Relaxed structures from a DFT study of CF adsorbed on bare Si(100), with buckled dimers (p(2×2))

They can include metastable forms and reference structures, such as a clean host or a free molecule. Learned potentials proposed many of the starting structures, and made any amorphous part.

A slab (CFH16Si56, net moment 1 μB), relaxed in r2SCAN+rVV10 with the first 32 atoms held:
74
Lattice="10.8715 0 0 0 10.8715 0 0 0 26" pbc="T T F"
H 0.814 0.797 5.007
H 6.227 0.815 5
H 1.92 1.904 5.007
H 7.338 1.927 5
H 3.515 3.532 5.007
H 8.969 3.509 5
H 4.622 4.638 5.007
H 10.08 4.62 5
H 6.25 6.233 5.007
H 0.791 6.251 5
H 7.356 7.339 5.007
H 1.903 7.362 5
H 3.533 8.945 5
H 8.951 8.968 5.007
H 4.644 10.056 5
H 10.057 10.074 5.007
Si 0 0 5.929
Si 5.436 0 5.929
Si 2.718 2.718 5.929
Si 8.154 2.718 5.929
Si 0 5.436 5.929
Si 5.436 5.436 5.929
Si 2.718 8.154 5.929
Si 8.154 8.154 5.929
Si 4.077 1.359 7.287
Si 9.513 1.359 7.287
Si 1.359 4.077 7.287
Si 6.795 4.077 7.287
Si 4.077 6.795 7.287
Si 9.513 6.795 7.287
Si 1.359 9.513 7.287
Si 6.795 9.513 7.287
Si 8.144 0.011 8.639
Si 5.477 2.681 8.638
Si 10.825 2.765 8.645
Si 2.707 5.446 8.637
Si 0.037 8.113 8.639
Si 5.402 8.189 8.649
Si 2.729 10.861 8.647
Si 8.166 5.424 8.651
Si 1.336 1.381 9.904
Si 4.093 4.061 9.901
Si 6.781 6.809 9.926
Si 9.527 9.494 9.906
Si 6.82 1.35 10.079
Si 9.495 4.096 10.11
Si 1.372 6.772 10.079
Si 4.064 9.528 10.096
Si 2.721 2.716 11.228
Si 5.453 5.403 11.236
Si 8.182 8.133 11.245
Si 0.001 10.869 11.228
Si 5.433 0.028 11.482
Si 8.15 2.708 11.511
Si 0.016 5.441 11.508
Si 2.695 8.158 11.483
Si 4.125 6.716 12.72
Si 6.87 9.471 12.723
Si 9.679 1.369 12.767
Si 4.08 1.511 12.763
Si 1.352 3.913 12.767
Si 6.642 4.066 12.758
Si 9.534 6.946 12.76
Si 1.212 9.515 12.761
Si 2.022 0.702 13.488
Si 3.421 4.649 13.513
Si 8.94 10.172 13.511
Si 7.699 5.896 13.801
Si 6.017 7.574 13.806
Si 0.45 2.271 14.23
Si 5.025 3.125 14.233
Si 10.468 8.571 14.228
C 6.862 6.746 15.207
F 6.982 6.873 16.523

A slab (CFH16Si56, net moment 1 μB), relaxed in r2SCAN+rVV10 with the first 32 atoms held:
74
Lattice="10.8715 0 0 0 10.8715 0 0 0 26" pbc="T T F"
H 0.814 0.797 5.007
H 6.227 0.815 5
H 1.92 1.904 5.007
H 7.338 1.927 5
H 3.515 3.532 5.007
H 8.969 3.509 5
H 4.622 4.638 5.007
H 10.08 4.62 5
H 6.25 6.233 5.007
H 0.791 6.251 5
H 7.356 7.339 5.007
H 1.903 7.362 5
H 3.533 8.945 5
H 8.951 8.968 5.007
H 4.644 10.056 5
H 10.057 10.074 5.007
Si 0 0 5.929
Si 5.436 0 5.929
Si 2.718 2.718 5.929
Si 8.154 2.718 5.929
Si 0 5.436 5.929
Si 5.436 5.436 5.929
Si 2.718 8.154 5.929
Si 8.154 8.154 5.929
Si 4.077 1.359 7.287
Si 9.513 1.359 7.287
Si 1.359 4.077 7.287
Si 6.795 4.077 7.287
Si 4.077 6.795 7.287
Si 9.513 6.795 7.287
Si 1.359 9.513 7.287
Si 6.795 9.513 7.287
Si 2.692 0.004 8.646
Si 8.14 0.016 8.641
Si 5.461 2.721 8.645
Si 8.177 5.391 8.642
Si 2.715 5.451 8.646
Si 0.062 8.105 8.636
Si 5.401 8.191 8.643
Si 10.83 2.748 8.65
Si 6.789 6.783 9.885
Si 9.561 9.503 9.879
Si 1.304 1.369 9.958
Si 4.095 4.1 9.958
Si 6.808 1.389 10.06
Si 9.496 4.056 10.12
Si 1.398 6.768 10.102
Si 4.022 9.528 10.057
Si 8.301 8.019 11.131
Si 2.718 2.718 11.246
Si 5.458 5.487 11.3
Si 10.813 10.87 11.301
Si 5.361 0.076 11.38
Si 0.037 5.394 11.487
Si 2.707 8.186 11.522
Si 8.14 2.685 11.558
Si 6.892 9.442 12.29
Si 9.583 6.887 12.73
Si 4.049 1.495 12.775
Si 1.361 3.905 12.778
Si 6.674 4.118 12.782
Si 4.217 6.871 12.84
Si 1.164 9.485 12.786
Si 9.525 1.22 12.877
Si 1.989 0.657 13.501
Si 3.421 4.755 13.541
Si 7.771 5.913 13.816
Si 6.25 7.706 13.829
Si 8.69 10.002 13.83
Si 0.418 2.213 14.178
Si 4.985 3.182 14.159
Si 10.459 8.468 14.258
C 6.932 9.421 14.352
F 6.037 10.351 14.826

A slab (CFH16Si56, net moment 1 μB), relaxed in r2SCAN+rVV10 with the first 32 atoms held:
74
Lattice="10.8715 0 0 0 10.8715 0 0 0 26" pbc="T T F"
H 0.814 0.797 5.007
H 6.227 0.815 5
H 1.92 1.904 5.007
H 7.338 1.927 5
H 3.515 3.532 5.007
H 8.969 3.509 5
H 4.622 4.638 5.007
H 10.08 4.62 5
H 6.25 6.233 5.007
H 0.791 6.251 5
H 7.356 7.339 5.007
H 1.903 7.362 5
H 3.533 8.945 5
H 8.951 8.968 5.007
H 4.644 10.056 5
H 10.057 10.074 5.007
Si 0 0 5.929
Si 5.436 0 5.929
Si 2.718 2.718 5.929
Si 8.154 2.718 5.929
Si 0 5.436 5.929
Si 5.436 5.436 5.929
Si 2.718 8.154 5.929
Si 8.154 8.154 5.929
Si 4.077 1.359 7.287
Si 9.513 1.359 7.287
Si 1.359 4.077 7.287
Si 6.795 4.077 7.287
Si 4.077 6.795 7.287
Si 9.513 6.795 7.287
Si 1.359 9.513 7.287
Si 6.795 9.513 7.287
Si 5.478 2.682 8.628
Si 10.836 2.753 8.648
Si 8.177 5.416 8.642
Si 2.701 5.455 8.628
Si 5.405 8.191 8.645
Si 2.729 10.863 8.647
Si 8.144 0.002 8.655
Si 0.017 8.125 8.654
Si 1.33 1.361 9.923
Si 4.073 4.05 9.877
Si 6.795 6.807 9.906
Si 9.497 9.479 9.965
Si 6.823 1.368 10.076
Si 9.508 4.095 10.102
Si 1.379 6.788 10.07
Si 4.075 9.536 10.089
Si 2.721 2.714 11.231
Si 5.447 5.404 11.167
Si 10.852 0.001 11.26
Si 8.123 8.101 11.318
Si 5.427 0.056 11.471
Si 8.165 2.715 11.51
Si 0.033 5.444 11.485
Si 2.696 8.186 11.473
Si 6.613 4.083 12.712
Si 4.122 6.692 12.652
Si 6.885 9.562 12.738
Si 9.648 1.336 12.772
Si 4.089 1.533 12.767
Si 1.36 3.93 12.757
Si 9.608 6.959 12.778
Si 1.218 9.528 12.773
Si 2.038 0.708 13.482
Si 3.428 4.648 13.514
Si 7.79 5.827 13.738
Si 5.86 7.736 13.785
Si 8.836 10.264 13.772
Si 0.455 2.268 14.179
Si 5.051 3.141 14.247
Si 10.474 8.599 14.259
C 6.967 6.896 14.963
F 7.724 7.673 15.78

A slab (CFH16Si56, net moment 1 μB), relaxed in r2SCAN+rVV10 with the first 32 atoms held:
74
Lattice="10.8715 0 0 0 10.8715 0 0 0 26" pbc="T T F"
H 0.814 0.797 5.007
H 6.227 0.815 5
H 1.92 1.904 5.007
H 7.338 1.927 5
H 3.515 3.532 5.007
H 8.969 3.509 5
H 4.622 4.638 5.007
H 10.08 4.62 5
H 6.25 6.233 5.007
H 0.791 6.251 5
H 7.356 7.339 5.007
H 1.903 7.362 5
H 3.533 8.945 5
H 8.951 8.968 5.007
H 4.644 10.056 5
H 10.057 10.074 5.007
Si 0 0 5.929
Si 5.436 0 5.929
Si 2.718 2.718 5.929
Si 8.154 2.718 5.929
Si 0 5.436 5.929
Si 5.436 5.436 5.929
Si 2.718 8.154 5.929
Si 8.154 8.154 5.929
Si 4.077 1.359 7.287
Si 9.513 1.359 7.287
Si 1.359 4.077 7.287
Si 6.795 4.077 7.287
Si 4.077 6.795 7.287
Si 9.513 6.795 7.287
Si 1.359 9.513 7.287
Si 6.795 9.513 7.287
Si 8.141 0.014 8.649
Si 10.835 2.757 8.643
Si 2.713 5.445 8.638
Si 8.162 5.421 8.645
Si 0.028 8.117 8.625
Si 5.407 8.181 8.647
Si 2.732 10.857 8.65
Si 5.468 2.697 8.652
Si 1.352 1.385 9.915
Si 4.114 4.098 9.938
Si 6.778 6.794 9.93
Si 9.536 9.497 9.91
Si 1.348 6.766 10.046
Si 6.807 1.353 10.092
Si 9.493 4.091 10.089
Si 4.054 9.501 10.089
Si 10.868 0.014 11.246
Si 2.727 2.743 11.228
Si 8.206 8.098 11.225
Si 5.39 5.514 11.305
Si 2.643 8.153 11.446
Si 8.146 2.727 11.507
Si 0.022 5.414 11.476
Si 5.435 10.857 11.475
Si 4.055 1.449 12.73
Si 1.369 3.912 12.731
Si 6.718 4.187 12.742
Si 9.577 6.92 12.742
Si 6.97 9.497 12.682
Si 9.679 1.411 12.784
Si 3.975 6.76 12.798
Si 1.221 9.519 12.763
Si 1.978 0.712 13.494
Si 9.023 10.188 13.462
Si 4.89 3.284 13.91
Si 3.115 4.883 13.929
Si 7.878 5.863 13.949
Si 6.351 7.65 13.961
Si 0.442 2.314 14.22
C 4.631 7.7 14.204
Si 10.502 8.553 14.227
F 2.699 5.259 15.432
